Relaxed structures from a DFT study of these cases:
- TiCl4 adsorbed on a full inhibitor layer of bis(dimethylamino)dimethylsilane (bound by SiMe2(NMe2)2 → SiC6H17N2* + ½ H2; 1.9 per nm²) on bare Ru(0001)
- the reaction TiCl4 → TiCl3* + Cl* at a full inhibitor layer of bis(dimethylamino)dimethylsilane (bound by SiMe2(NMe2)2 → SiC6H17N2* + ½ H2; 1.9 per nm²) on bare Ru(0001)
- the reaction TiCl4 → TiCl4* (between the inhibitors) at a full inhibitor layer of bis(dimethylamino)dimethylsilane (bound by SiMe2(NMe2)2 → SiC6H17N2* + ½ H2; 1.9 per nm²) on bare Ru(0001)
- the reaction [C6H17N2Si]* + TiCl4 → Cl* + [C6H17N2Si]TiCl3* at a full inhibitor layer of bis(dimethylamino)dimethylsilane (bound by SiMe2(NMe2)2 → SiC6H17N2* + ½ H2; 1.9 per nm²) on bare Ru(0001)
- TiCl4 adsorbed on a full inhibitor layer of bis(dimethylamino)dimethylsilane (bound by SiMe2(NMe2)2 → SiC6H17N2* + ½ H2; 1.9 per nm²), less one molecule per cell, on bare Ru(0001)
- the reaction TiCl4 → TiCl3* + Cl* at a full inhibitor layer of bis(dimethylamino)dimethylsilane (bound by SiMe2(NMe2)2 → SiC6H17N2* + ½ H2; 1.9 per nm²), less one molecule per cell, on bare Ru(0001)

They can include metastable forms and reference structures, such as a clean host or a free molecule. Learned potentials proposed many of the starting structures, and made any amorphous part.

A slab (C18Cl4H51N6Ru100Si3Ti), relaxed in r2SCAN+rVV10 with the first 50 atoms held:
183
Lattice="13.485 0 0 -6.7425 11.6784 0 0 0 27.5" pbc="T T F"
Ru 0 1.557 6
Ru 2.697 1.557 6
Ru 5.394 1.557 6
Ru 8.091 1.557 6
Ru 10.788 1.557 6
Ru -1.349 3.893 6
Ru 1.348 3.893 6
Ru 4.045 3.893 6
Ru 6.742 3.893 6
Ru 9.439 3.893 6
Ru -2.697 6.229 6
Ru 0 6.229 6
Ru 2.697 6.229 6
Ru 5.394 6.229 6
Ru 8.091 6.229 6
Ru -4.046 8.564 6
Ru -1.349 8.564 6
Ru 1.348 8.564 6
Ru 4.045 8.564 6
Ru 6.742 8.564 6
Ru -5.394 10.9 6
Ru -2.697 10.9 6
Ru 0 10.9 6
Ru 2.697 10.9 6
Ru 5.394 10.9 6
Ru 1.348 0.779 8.126
Ru 4.045 0.779 8.126
Ru 6.742 0.779 8.126
Ru 9.439 0.779 8.126
Ru 12.136 0.779 8.126
Ru 0 3.114 8.126
Ru 2.697 3.114 8.126
Ru 5.394 3.114 8.126
Ru 8.091 3.114 8.126
Ru 10.788 3.114 8.126
Ru -1.349 5.45 8.126
Ru 1.348 5.45 8.126
Ru 4.045 5.45 8.126
Ru 6.742 5.45 8.126
Ru 9.439 5.45 8.126
Ru -2.697 7.786 8.126
Ru 0 7.786 8.126
Ru 2.697 7.786 8.126
Ru 5.394 7.786 8.126
Ru 8.091 7.786 8.126
Ru -4.046 10.121 8.126
Ru -1.349 10.121 8.126
Ru 1.348 10.121 8.126
Ru 4.045 10.121 8.126
Ru 6.742 10.121 8.126
Ru 2.692 1.555 10.25
Ru 8.085 1.555 10.241
Ru 2.704 6.221 10.25
Ru 8.086 6.225 10.248
Ru -1.35 8.584 10.214
Ru -5.398 10.907 10.238
Ru 2.698 10.9 10.247
Ru 5.393 10.902 10.245
Ru -0.008 1.563 10.27
Ru 5.394 1.56 10.251
Ru 10.8 1.559 10.25
Ru -1.34 3.881 10.252
Ru 1.346 3.887 10.263
Ru 4.059 3.89 10.257
Ru 6.731 3.899 10.273
Ru 9.444 3.891 10.251
Ru -2.701 6.227 10.254
Ru 0.003 6.231 10.254
Ru 5.398 6.219 10.25
Ru -4.049 8.564 10.253
Ru 1.347 8.562 10.262
Ru 4.041 8.566 10.259
Ru 6.743 8.568 10.251
Ru -2.683 10.9 10.254
Ru -0.013 10.896 10.255
Ru 4.046 0.743 12.29
Ru 6.743 0.738 12.29
Ru 1.391 0.772 12.284
Ru 9.399 0.766 12.266
Ru 2.683 3.092 12.276
Ru 8.1 3.105 12.269
Ru 10.739 3.117 12.337
Ru -1.356 5.437 12.279
Ru 1.351 5.474 12.276
Ru 4.015 5.466 12.344
Ru 9.441 5.467 12.28
Ru -2.715 7.787 12.32
Ru 0.001 7.785 12.322
Ru 2.681 7.794 12.295
Ru 5.384 7.822 12.276
Ru 8.113 7.818 12.278
Ru -4.085 10.147 12.29
Ru 1.382 10.135 12.31
Ru 4.03 10.086 12.288
Ru 6.762 10.099 12.282
Ru 12.132 0.737 12.362
Ru 0.019 3.13 12.41
Ru 5.407 3.091 12.377
Ru 6.768 5.488 12.375
Ru -1.349 10.119 12.415
C -1.399 8.643 13.963
H -0.516 7.869 14.115
H -2.349 7.95 14.116
C 10.415 3.032 14.458
C 3.83 5.576 14.486
H 5.63 7.577 14.533
N 12.096 0.585 14.604
H 3.353 2.819 14.623
N 5.442 3.073 14.642
H -1.361 5.059 14.553
N 6.754 5.746 14.626
H 0.71 0.254 14.712
N -0.17 3.288 14.722
H 7.401 7.761 14.667
H 4.191 10.493 14.677
H 9.983 0.313 14.751
H 4.284 1.323 14.818
H 9.536 2.45 14.756
H 7.517 2.649 14.793
H 2.923 5.08 14.839
H 0.381 5.327 14.818
H 8.837 5.966 14.817
H 3.754 6.614 14.833
H 1.657 10.106 14.812
H 6.456 10.482 14.812
H 6.446 1.252 14.88
H 10.289 4.033 14.879
H -3.694 10.212 14.872
C 6.538 7.164 14.997
C 4.224 2.38 15.105
H 8.251 4.323 15.104
C -0.469 4.691 15.086
C 4.168 11.517 15.084
C 6.527 11.533 15.129
H 1.442 1.982 15.151
C 6.568 2.296 15.192
Si 11.901 2.279 15.178
Si 5.326 4.798 15.177
H 1.784 3.703 15.328
C 8.03 5.37 15.268
C 1.037 2.93 15.491
H 1.596 7.679 15.507
H 0.586 11.236 15.664
Si -1.279 9.121 15.804
C 1.185 10.335 15.795
C -3.513 10.618 15.877
H -3.892 11.648 15.881
H 6.445 7.281 16.083
H 4.113 2.436 16.198
H -0.653 4.791 16.165
N -2.092 10.6 16.19
H 4.174 11.435 16.178
H 6.564 11.558 16.225
H 6.585 2.333 16.29
H 8.006 5.58 16.344
N 0.374 9.244 16.271
H -1.685 6.72 16.43
H -3.141 7.698 16.54
C 1.166 8.039 16.459
H 1.997 10.543 16.504
H 0.83 2.882 16.567
H -4.116 10.045 16.601
C -2.064 7.697 16.733
H 0.561 7.24 16.889
C 11.832 2.204 17.055
C 5.387 4.802 17.055
H 1.996 8.24 17.143
H 10.849 1.831 17.356
H 5.347 5.835 17.412
H 4.563 0.537 17.529
H -0.904 1.566 17.529
H -1.558 3.203 17.489
H 4.512 4.299 17.473
H 6.276 4.343 17.491
C -1.844 11.172 17.509
Cl 4.859 9.074 17.669
H -0.78 11.146 17.743
H -1.927 7.798 17.813
H -2.386 10.644 18.308
Cl 8.089 7.721 18.446
Cl -5.983 11.258 18.858
Ti 6.593 9.24 19.06
Cl 5.933 8.886 21.123

A slab (C18Cl4H51N6Ru100Si3Ti), relaxed in r2SCAN+rVV10 with the first 50 atoms held:
183
Lattice="13.485 0 0 -6.7425 11.6784 0 0 0 27.5" pbc="T T F"
Ru 0 1.557 6
Ru 2.697 1.557 6
Ru 5.394 1.557 6
Ru 8.091 1.557 6
Ru 10.788 1.557 6
Ru -1.349 3.893 6
Ru 1.348 3.893 6
Ru 4.045 3.893 6
Ru 6.742 3.893 6
Ru 9.439 3.893 6
Ru -2.697 6.229 6
Ru 0 6.229 6
Ru 2.697 6.229 6
Ru 5.394 6.229 6
Ru 8.091 6.229 6
Ru -4.046 8.564 6
Ru -1.349 8.564 6
Ru 1.348 8.564 6
Ru 4.045 8.564 6
Ru 6.742 8.564 6
Ru -5.394 10.9 6
Ru -2.697 10.9 6
Ru 0 10.9 6
Ru 2.697 10.9 6
Ru 5.394 10.9 6
Ru 1.348 0.779 8.126
Ru 4.045 0.779 8.126
Ru 6.742 0.779 8.126
Ru 9.439 0.779 8.126
Ru 12.136 0.779 8.126
Ru 0 3.114 8.126
Ru 2.697 3.114 8.126
Ru 5.394 3.114 8.126
Ru 8.091 3.114 8.126
Ru 10.788 3.114 8.126
Ru -1.349 5.45 8.126
Ru 1.348 5.45 8.126
Ru 4.045 5.45 8.126
Ru 6.742 5.45 8.126
Ru 9.439 5.45 8.126
Ru -2.697 7.786 8.126
Ru 0 7.786 8.126
Ru 2.697 7.786 8.126
Ru 5.394 7.786 8.126
Ru 8.091 7.786 8.126
Ru -4.046 10.121 8.126
Ru -1.349 10.121 8.126
Ru 1.348 10.121 8.126
Ru 4.045 10.121 8.126
Ru 6.742 10.121 8.126
Ru 2.692 1.555 10.249
Ru 8.086 1.554 10.24
Ru 8.086 6.225 10.249
Ru -1.349 8.584 10.213
Ru -5.399 10.907 10.239
Ru 2.698 10.9 10.246
Ru 5.393 10.902 10.245
Ru -0.008 1.562 10.27
Ru 5.394 1.559 10.25
Ru 10.8 1.559 10.25
Ru -1.34 3.88 10.251
Ru 1.346 3.888 10.261
Ru 4.059 3.891 10.258
Ru 6.73 3.9 10.273
Ru 9.444 3.891 10.254
Ru -2.702 6.227 10.254
Ru 0.003 6.232 10.255
Ru 2.705 6.222 10.251
Ru 5.399 6.219 10.251
Ru -4.048 8.564 10.253
Ru 1.347 8.561 10.262
Ru 4.041 8.566 10.261
Ru 6.743 8.568 10.252
Ru -2.682 10.9 10.255
Ru -0.013 10.895 10.254
Ru 4.045 0.747 12.291
Ru 6.744 0.734 12.287
Ru 1.391 0.772 12.284
Ru 9.399 0.765 12.265
Ru 2.685 3.09 12.275
Ru 8.102 3.107 12.268
Ru 10.741 3.119 12.339
Ru -1.356 5.438 12.278
Ru 1.352 5.474 12.276
Ru 4.015 5.461 12.345
Ru 9.441 5.468 12.282
Ru -2.713 7.787 12.319
Ru -0.001 7.787 12.322
Ru 2.681 7.795 12.298
Ru 5.384 7.821 12.279
Ru 8.115 7.819 12.278
Ru -4.086 10.146 12.29
Ru 1.382 10.134 12.308
Ru 4.027 10.087 12.288
Ru 6.762 10.1 12.283
Ru 12.131 0.739 12.363
Ru 0.021 3.128 12.406
Ru 5.405 3.089 12.375
Ru 6.769 5.488 12.379
Ru -1.348 10.115 12.414
C -1.403 8.645 13.974
H -0.526 7.869 14.12
H -2.356 7.959 14.122
C 10.435 3.061 14.464
C 3.823 5.534 14.487
H 5.56 7.555 14.5
N 12.087 0.594 14.605
N 5.486 3.059 14.634
H -1.307 5.068 14.566
N 6.739 5.76 14.636
H 0.695 0.229 14.717
H 9.969 0.35 14.742
H 3.413 2.7 14.71
H 7.581 2.755 14.699
N -0.143 3.28 14.711
H 7.324 7.793 14.671
H 4.158 10.518 14.685
H 4.424 1.253 14.847
H 6.601 1.295 14.807
H 9.555 2.488 14.773
H 2.927 5.01 14.829
H 0.441 5.31 14.802
H 8.812 6.049 14.848
H 3.716 6.564 14.848
H -3.658 10.237 14.834
H 6.417 10.474 14.811
H 10.32 4.067 14.877
H 1.638 10.205 14.874
C 6.472 7.174 14.987
H 1.448 1.939 15.112
C 4.324 2.304 15.147
C 6.67 2.341 15.13
C -0.413 4.685 15.083
C 4.146 11.545 15.084
C 6.505 11.523 15.131
Si 11.917 2.291 15.177
H 8.279 4.396 15.169
Si 5.33 4.778 15.177
H 1.83 3.65 15.281
C 8.019 5.438 15.302
C 1.068 2.895 15.46
H 1.642 7.751 15.466
Si -1.277 9.106 15.819
H 0.537 11.267 15.774
C 1.162 10.378 15.863
C -3.514 10.609 15.857
H -3.886 11.641 15.881
H 6.346 7.302 16.069
H 4.266 2.344 16.244
H 6.734 2.365 16.227
H -0.575 4.786 16.166
N -2.107 10.57 16.223
H 4.144 11.473 16.178
H 6.54 11.545 16.227
N 0.374 9.246 16.287
H 7.972 5.672 16.373
H -1.675 6.693 16.419
C 1.192 8.054 16.428
H 0.879 2.852 16.54
H -4.148 10.018 16.539
H -3.123 7.675 16.58
H 1.964 10.574 16.586
C -2.041 7.668 16.743
H 0.601 7.22 16.81
C 11.862 2.22 17.055
C 5.389 4.761 17.055
H 2.008 8.24 17.134
H 10.886 1.84 17.367
H 5.4 5.789 17.429
H -0.864 1.591 17.524
H -1.534 3.222 17.484
H 4.489 4.296 17.463
H 6.254 4.252 17.486
H 4.49 0.449 17.625
C -1.909 11.087 17.573
Cl 4.871 9.174 17.711
H -1.876 7.755 17.82
H -0.854 11.056 17.844
H -2.478 10.523 18.328
Cl 8.077 7.764 18.456
Cl -5.908 11.316 18.833
Ti 6.627 9.323 19.074
Cl 5.991 9.014 21.151

A slab (C18Cl4H51N6Ru100Si3Ti, net moment 0.6 μB), relaxed in r2SCAN+rVV10 with the first 50 atoms held:
183
Lattice="13.485 0 0 -6.7425 11.6784 0 0 0 27.5" pbc="T T F"
Ru 0 1.557 6
Ru 2.697 1.557 6
Ru 5.394 1.557 6
Ru 8.091 1.557 6
Ru 10.788 1.557 6
Ru -1.349 3.893 6
Ru 1.348 3.893 6
Ru 4.045 3.893 6
Ru 6.742 3.893 6
Ru 9.439 3.893 6
Ru -2.697 6.229 6
Ru 0 6.229 6
Ru 2.697 6.229 6
Ru 5.394 6.229 6
Ru 8.091 6.229 6
Ru -4.046 8.564 6
Ru -1.349 8.564 6
Ru 1.348 8.564 6
Ru 4.045 8.564 6
Ru 6.742 8.564 6
Ru -5.394 10.9 6
Ru -2.697 10.9 6
Ru 0 10.9 6
Ru 2.697 10.9 6
Ru 5.394 10.9 6
Ru 1.348 0.779 8.126
Ru 4.045 0.779 8.126
Ru 6.742 0.779 8.126
Ru 9.439 0.779 8.126
Ru 12.136 0.779 8.126
Ru 0 3.114 8.126
Ru 2.697 3.114 8.126
Ru 5.394 3.114 8.126
Ru 8.091 3.114 8.126
Ru 10.788 3.114 8.126
Ru -1.349 5.45 8.126
Ru 1.348 5.45 8.126
Ru 4.045 5.45 8.126
Ru 6.742 5.45 8.126
Ru 9.439 5.45 8.126
Ru -2.697 7.786 8.126
Ru 0 7.786 8.126
Ru 2.697 7.786 8.126
Ru 5.394 7.786 8.126
Ru 8.091 7.786 8.126
Ru -4.046 10.121 8.126
Ru -1.349 10.121 8.126
Ru 1.348 10.121 8.126
Ru 4.045 10.121 8.126
Ru 6.742 10.121 8.126
Ru 2.692 1.555 10.25
Ru 8.085 1.554 10.241
Ru 10.8 1.559 10.25
Ru 8.086 6.225 10.248
Ru -1.35 8.583 10.212
Ru -5.399 10.907 10.239
Ru 2.698 10.9 10.248
Ru 5.393 10.902 10.245
Ru -0.008 1.563 10.27
Ru 5.395 1.559 10.251
Ru -1.34 3.88 10.251
Ru 1.346 3.887 10.264
Ru 4.059 3.89 10.257
Ru 6.731 3.899 10.273
Ru 9.444 3.891 10.252
Ru -2.702 6.226 10.255
Ru 0.003 6.231 10.255
Ru 2.705 6.222 10.251
Ru 5.398 6.219 10.25
Ru -4.048 8.564 10.254
Ru 1.347 8.562 10.263
Ru 4.041 8.566 10.261
Ru 6.743 8.569 10.252
Ru -2.683 10.9 10.255
Ru -0.012 10.895 10.256
Ru 4.046 0.744 12.29
Ru 6.743 0.737 12.29
Ru 1.391 0.773 12.284
Ru 9.399 0.766 12.265
Ru 2.683 3.092 12.276
Ru 8.1 3.105 12.269
Ru 10.74 3.116 12.336
Ru -1.356 5.437 12.28
Ru 1.352 5.474 12.277
Ru 4.015 5.465 12.344
Ru 9.441 5.468 12.281
Ru -2.713 7.787 12.319
Ru -0.001 7.786 12.321
Ru 2.681 7.793 12.297
Ru 5.385 7.822 12.276
Ru 8.114 7.818 12.278
Ru -4.085 10.147 12.29
Ru 1.382 10.135 12.312
Ru 4.03 10.087 12.288
Ru 6.762 10.1 12.282
Ru 12.132 0.738 12.361
Ru 0.018 3.129 12.41
Ru 5.408 3.091 12.376
Ru 6.767 5.487 12.375
Ru -1.349 10.118 12.412
C -1.401 8.644 13.962
H -0.518 7.873 14.116
H -2.35 7.953 14.117
C 10.417 3.032 14.455
H -1.36 5.058 14.547
C 3.831 5.575 14.484
H 5.621 7.575 14.524
N 12.097 0.586 14.597
H 3.356 2.812 14.622
N 5.444 3.073 14.635
N 6.752 5.747 14.62
H 0.712 0.256 14.707
H 9.985 0.313 14.747
N -0.169 3.287 14.718
H 7.394 7.765 14.661
H 4.194 10.492 14.672
H 4.293 1.318 14.814
H 9.537 2.451 14.754
H 7.521 2.655 14.783
H 2.924 5.077 14.838
H 0.383 5.326 14.812
H 8.836 5.973 14.812
H 3.753 6.611 14.835
H 1.65 10.12 14.799
H 6.458 10.482 14.799
H 6.453 1.255 14.866
H 10.29 4.034 14.876
H -3.686 10.221 14.853
C 6.532 7.166 14.989
C 4.23 2.376 15.101
H 8.252 4.331 15.108
C -0.467 4.69 15.08
C 4.17 11.516 15.079
C 6.529 11.532 15.121
H 1.441 1.979 15.151
C 6.573 2.298 15.182
Si 11.902 2.277 15.18
Si 5.328 4.797 15.177
H 1.787 3.7 15.324
C 8.029 5.378 15.266
C 1.038 2.929 15.489
H 1.609 7.692 15.514
H 0.578 11.246 15.658
Si -1.28 9.127 15.804
C 1.18 10.347 15.784
C -3.511 10.626 15.86
H -3.891 11.655 15.865
H 6.435 7.286 16.074
H 4.121 2.43 16.194
H -0.651 4.793 16.158
N -2.091 10.608 16.18
H 4.178 11.431 16.171
H 6.565 11.55 16.216
H 6.593 2.332 16.28
H 8.004 5.597 16.34
N 0.374 9.252 16.261
H -1.687 6.727 16.421
H -3.14 7.708 16.546
C 1.169 8.051 16.461
H 1.994 10.553 16.491
H 0.83 2.882 16.565
H -4.117 10.053 16.579
C -2.062 7.704 16.731
H 0.563 7.251 16.889
C 11.835 2.199 17.054
C 5.392 4.791 17.052
H 1.993 8.259 17.152
H 10.854 1.823 17.357
H 5.357 5.821 17.419
H 4.555 0.542 17.524
H -0.899 1.563 17.525
H -1.557 3.198 17.488
H 4.517 4.286 17.467
H 6.281 4.324 17.482
C -1.852 11.177 17.503
Cl 4.832 9.08 17.611
H -0.789 11.15 17.743
H -1.921 7.798 17.811
H -2.4 10.647 18.296
Cl 8.106 7.752 18.391
Cl -5.923 11.278 18.772
Ti 6.585 9.275 19.014
Cl 5.815 8.926 21.053

A slab (C18Cl4H51N6Ru100Si3Ti), relaxed in r2SCAN+rVV10 with the first 50 atoms held:
183
Lattice="13.485 0 0 -6.7425 11.6784 0 0 0 27.5" pbc="T T F"
Ru 0 1.557 6
Ru 2.697 1.557 6
Ru 5.394 1.557 6
Ru 8.091 1.557 6
Ru 10.788 1.557 6
Ru -1.349 3.893 6
Ru 1.348 3.893 6
Ru 4.045 3.893 6
Ru 6.742 3.893 6
Ru 9.439 3.893 6
Ru -2.697 6.229 6
Ru 0 6.229 6
Ru 2.697 6.229 6
Ru 5.394 6.229 6
Ru 8.091 6.229 6
Ru -4.046 8.564 6
Ru -1.349 8.564 6
Ru 1.348 8.564 6
Ru 4.045 8.564 6
Ru 6.742 8.564 6
Ru -5.394 10.9 6
Ru -2.697 10.9 6
Ru 0 10.9 6
Ru 2.697 10.9 6
Ru 5.394 10.9 6
Ru 1.348 0.779 8.126
Ru 4.045 0.779 8.126
Ru 6.742 0.779 8.126
Ru 9.439 0.779 8.126
Ru 12.136 0.779 8.126
Ru 0 3.114 8.126
Ru 2.697 3.114 8.126
Ru 5.394 3.114 8.126
Ru 8.091 3.114 8.126
Ru 10.788 3.114 8.126
Ru -1.349 5.45 8.126
Ru 1.348 5.45 8.126
Ru 4.045 5.45 8.126
Ru 6.742 5.45 8.126
Ru 9.439 5.45 8.126
Ru -2.697 7.786 8.126
Ru 0 7.786 8.126
Ru 2.697 7.786 8.126
Ru 5.394 7.786 8.126
Ru 8.091 7.786 8.126
Ru -4.046 10.121 8.126
Ru -1.349 10.121 8.126
Ru 1.348 10.121 8.126
Ru 4.045 10.121 8.126
Ru 6.742 10.121 8.126
Ru -1.332 3.888 10.223
Ru 9.432 3.892 10.24
Ru 5.399 6.214 10.248
Ru 8.09 6.226 10.245
Ru -4.047 8.558 10.246
Ru -1.348 8.574 10.229
Ru 4.033 8.571 10.25
Ru 6.754 8.572 10.239
Ru 0 10.905 10.222
Ru 5.397 10.906 10.206
Ru -0.001 1.575 10.268
Ru 2.698 1.556 10.253
Ru 5.391 1.564 10.282
Ru 8.086 1.55 10.259
Ru 10.786 1.55 10.283
Ru 1.344 3.883 10.25
Ru 4.054 3.892 10.253
Ru 6.734 3.896 10.275
Ru -2.694 6.224 10.252
Ru -0.003 6.227 10.255
Ru 2.709 6.226 10.252
Ru 1.372 8.566 10.263
Ru -5.384 10.89 10.263
Ru -2.715 10.882 10.268
Ru 2.698 10.899 10.279
Ru 4.042 0.733 12.299
Ru 1.346 0.819 12.285
Ru 6.73 0.79 12.284
Ru 12.152 0.762 12.296
Ru 2.654 3.111 12.283
Ru 8.104 3.125 12.277
Ru 10.797 3.14 12.299
Ru -1.343 5.448 12.31
Ru 1.355 5.471 12.285
Ru 4.014 5.476 12.328
Ru 9.42 5.461 12.27
Ru -2.683 7.772 12.31
Ru 0.018 7.752 12.266
Ru 2.669 7.773 12.311
Ru 5.405 7.785 12.254
Ru 8.108 7.81 12.271
Ru -1.329 10.131 12.272
Ru 6.748 10.114 12.299
Ru 9.414 0.852 12.383
Ru -0.008 3.136 12.411
Ru 5.382 3.116 12.383
Ru 6.772 5.48 12.372
Ru -4.044 10.124 12.383
Ru 1.311 10.073 12.395
Ru 4.076 10.073 12.392
C -1.269 3.886 14.002
H -1.498 5.031 14.132
H 11.161 3.417 14.156
Cl 5.375 10.866 14.299
H -3.081 7.562 14.358
Ti 2.739 10.416 14.404
C -3.546 10.789 14.379
H -2.61 11.4 14.392
C 3.804 5.721 14.452
H 5.733 7.592 14.547
H 3.094 3.234 14.619
N 6.769 5.709 14.606
Cl 0.284 10.352 14.596
N 5.223 3.16 14.658
H 7.522 7.698 14.669
H -1.387 8.15 14.673
H -4.342 11.455 14.728
H 3.797 1.613 14.825
H 2.879 5.252 14.809
H 8.863 5.812 14.785
H 3.756 6.768 14.77
Cl 9.482 1.052 14.888
H 7.231 2.532 14.927
H 6.036 1.25 15.03
H 8.205 4.191 15.025
H 0.068 6.31 14.955
C 6.633 7.135 14.985
H 0.638 0.636 15.091
H 1.348 2.244 15.121
C 3.9 2.662 15.096
C -2.372 7.985 15.112
Si 5.263 4.887 15.159
C 8.029 5.245 15.224
C 6.236 2.293 15.293
C 0.831 1.506 15.734
Si -3.168 9.545 15.737
H -5.979 10.374 15.702
Si -0.784 3.666 15.828
C 0.498 6.101 15.938
H -2.267 7.191 15.855
H 1.489 6.564 15.962
H 6.559 7.241 16.075
Cl 3.132 8.968 16.14
H 3.775 2.745 16.184
N 0.594 4.667 16.171
N -0.388 2.065 16.251
H 8.03 5.427 16.306
H 6.213 2.383 16.387
H 1.505 1.183 16.543
H -2.601 5.188 16.538
N -4.63 9.026 16.533
H 10.334 3.516 16.606
C 7.679 9.857 16.641
H -0.112 6.605 16.706
H 12.174 0.244 16.789
C -2.3 4.172 16.81
H 6.786 9.254 16.85
N -2.07 10.263 16.872
H 3.448 0.277 17.038
C 5.344 4.915 17.04
H -0.654 8.718 16.963
C 12.413 1.226 17.211
H 2.321 4.856 17.338
C 1.323 4.406 17.403
H 5.148 5.931 17.393
H -5.732 10.605 17.448
H 11.477 1.683 17.527
H 4.57 4.282 17.479
H 6.301 4.592 17.455
C -0.981 9.582 17.538
H 5.096 0.502 17.64
H 1.432 3.335 17.573
H -0.112 10.246 17.642
C -2.476 11.463 17.569
H -3.552 7.598 17.651
C -4.433 8.237 17.737
H -2.113 4.161 17.888
H 8.184 7.588 17.916
H -0.45 1.062 18.105
H 0.831 4.844 18.288
H -1.261 9.241 18.548
H -4.304 8.864 18.635
H -2.817 11.256 18.596

A slab (C18H51N6Ru100Si3), relaxed in r2SCAN+rVV10 with the first 50 atoms held:
178
Lattice="13.485 0 0 -6.7425 11.6784 0 0 0 25" pbc="T T F"
Ru 0 1.557 6
Ru 2.697 1.557 6
Ru 5.394 1.557 6
Ru 8.091 1.557 6
Ru 10.788 1.557 6
Ru -1.349 3.893 6
Ru 1.348 3.893 6
Ru 4.045 3.893 6
Ru 6.742 3.893 6
Ru 9.439 3.893 6
Ru -2.697 6.229 6
Ru 0 6.229 6
Ru 2.697 6.229 6
Ru 5.394 6.229 6
Ru 8.091 6.229 6
Ru -4.046 8.564 6
Ru -1.349 8.564 6
Ru 1.348 8.564 6
Ru 4.045 8.564 6
Ru 6.742 8.564 6
Ru -5.394 10.9 6
Ru -2.697 10.9 6
Ru 0 10.9 6
Ru 2.697 10.9 6
Ru 5.394 10.9 6
Ru 1.348 0.779 8.126
Ru 4.045 0.779 8.126
Ru 6.742 0.779 8.126
Ru 9.439 0.779 8.126
Ru 12.136 0.779 8.126
Ru 0 3.114 8.126
Ru 2.697 3.114 8.126
Ru 5.394 3.114 8.126
Ru 8.091 3.114 8.126
Ru 10.788 3.114 8.126
Ru -1.349 5.45 8.126
Ru 1.348 5.45 8.126
Ru 4.045 5.45 8.126
Ru 6.742 5.45 8.126
Ru 9.439 5.45 8.126
Ru -2.697 7.786 8.126
Ru 0 7.786 8.126
Ru 2.697 7.786 8.126
Ru 5.394 7.786 8.126
Ru 8.091 7.786 8.126
Ru -4.046 10.121 8.126
Ru -1.349 10.121 8.126
Ru 1.348 10.121 8.126
Ru 4.045 10.121 8.126
Ru 6.742 10.121 8.126
Ru 8.089 1.562 10.25
Ru -1.334 3.883 10.231
Ru 1.348 3.885 10.236
Ru 9.425 3.893 10.247
Ru -2.697 6.222 10.234
Ru 5.398 6.222 10.249
Ru -1.349 8.562 10.24
Ru -5.402 10.905 10.244
Ru -2.695 10.911 10.245
Ru 2.699 10.9 10.248
Ru -0.011 1.559 10.27
Ru 2.69 1.556 10.254
Ru 5.393 1.557 10.251
Ru 10.791 1.551 10.257
Ru 4.056 3.896 10.255
Ru 6.734 3.896 10.268
Ru -0.005 6.228 10.262
Ru 2.706 6.225 10.251
Ru 8.094 6.227 10.258
Ru -4.04 8.551 10.258
Ru 1.345 8.569 10.254
Ru 4.044 8.564 10.254
Ru 6.746 8.572 10.251
Ru 0.007 10.905 10.252
Ru 5.391 10.904 10.254
Ru 1.375 0.796 12.29
Ru 4.02 0.792 12.285
Ru 6.771 0.758 12.29
Ru 9.4 0.783 12.287
Ru 2.654 3.094 12.275
Ru 8.122 3.105 12.283
Ru 10.791 3.136 12.313
Ru -1.342 5.472 12.288
Ru 1.338 5.478 12.287
Ru 4.008 5.457 12.341
Ru 9.439 5.479 12.283
Ru 0.041 7.771 12.294
Ru 2.659 7.799 12.298
Ru 5.391 7.816 12.275
Ru 8.09 7.792 12.285
Ru -4.045 10.111 12.317
Ru -1.345 10.121 12.314
Ru 1.368 10.128 12.305
Ru 4.028 10.088 12.299
Ru 6.75 10.096 12.282
Ru 12.121 0.729 12.389
Ru -0.02 3.107 12.381
Ru 5.394 3.08 12.372
Ru 6.763 5.475 12.386
Ru -2.689 7.833 12.374
H 11.078 3.796 14.04
C -2.634 9.225 14.022
C -1.276 3.473 14.115
H -1.775 10.006 14.148
H -3.565 9.862 14.224
C 3.747 5.468 14.479
N 5.39 2.991 14.64
H -0.895 4.398 14.574
H 5.542 7.464 14.615
H 6.833 10.623 14.633
N 12.167 0.521 14.687
H 4.215 1.238 14.734
N 6.704 5.664 14.663
H 7.305 7.689 14.743
H 4.537 10.281 14.692
H 0.809 0.568 14.753
H 6.519 1.223 14.798
H 3.284 2.738 14.813
H 7.486 2.687 14.758
H 2.856 4.903 14.784
H 8.344 4.332 14.935
H -0.92 6.526 14.948
H 3.601 6.487 14.855
H 3.387 11.615 14.902
H 8.732 6.047 15.023
C 4.207 2.26 15.141
C 6.461 7.069 15.069
C 6.717 11.62 15.089
C 6.564 2.262 15.151
Si 5.257 4.711 15.164
C 4.384 11.265 15.166
C 7.988 5.292 15.298
H 0.621 9.718 15.334
H 9.555 2.152 15.358
Si 11.999 2.188 15.419
H 1.117 3.175 15.361
H -2.525 5.936 15.35
C -1.736 6.617 15.673
Si -2.34 8.375 15.7
H -4.557 10.247 15.806
H 0.514 8.045 15.893
H -1.133 11.338 16.081
H 4.223 2.191 16.239
H 6.591 2.256 16.25
C 10.287 2.287 16.16
H 6.375 7.156 16.163
C 0.311 9.078 16.179
H 6.777 11.504 16.181
H 4.45 11.123 16.256
C 1.02 2.85 16.401
H 7.899 5.273 16.393
N -1.088 9.259 16.53
H 1.734 2.026 16.564
H 10.149 3.288 16.58
N -3.83 8.429 16.582
H 7.717 9.243 16.607
C -4.719 9.567 16.642
N -0.337 2.434 16.676
H -1.361 6.305 16.652
H 10.069 1.554 16.938
C -1.355 10.635 16.899
H 0.95 9.326 17.038
H 1.318 3.682 17.054
C 5.275 4.67 17.05
H -2.4 10.765 17.185
H 4.349 4.216 17.411
H 6.109 4.119 17.493
H 5.299 5.684 17.455
H -4.594 10.145 17.574
H -3.415 6.666 17.653
C -4.006 7.576 17.743
H 8.425 7.284 17.84
H -0.734 10.927 17.756
C -0.497 1.94 18.027
H 0.13 1.055 18.221
H 11.951 1.669 18.224
H -3.718 8.081 18.677
H -0.206 2.708 18.755
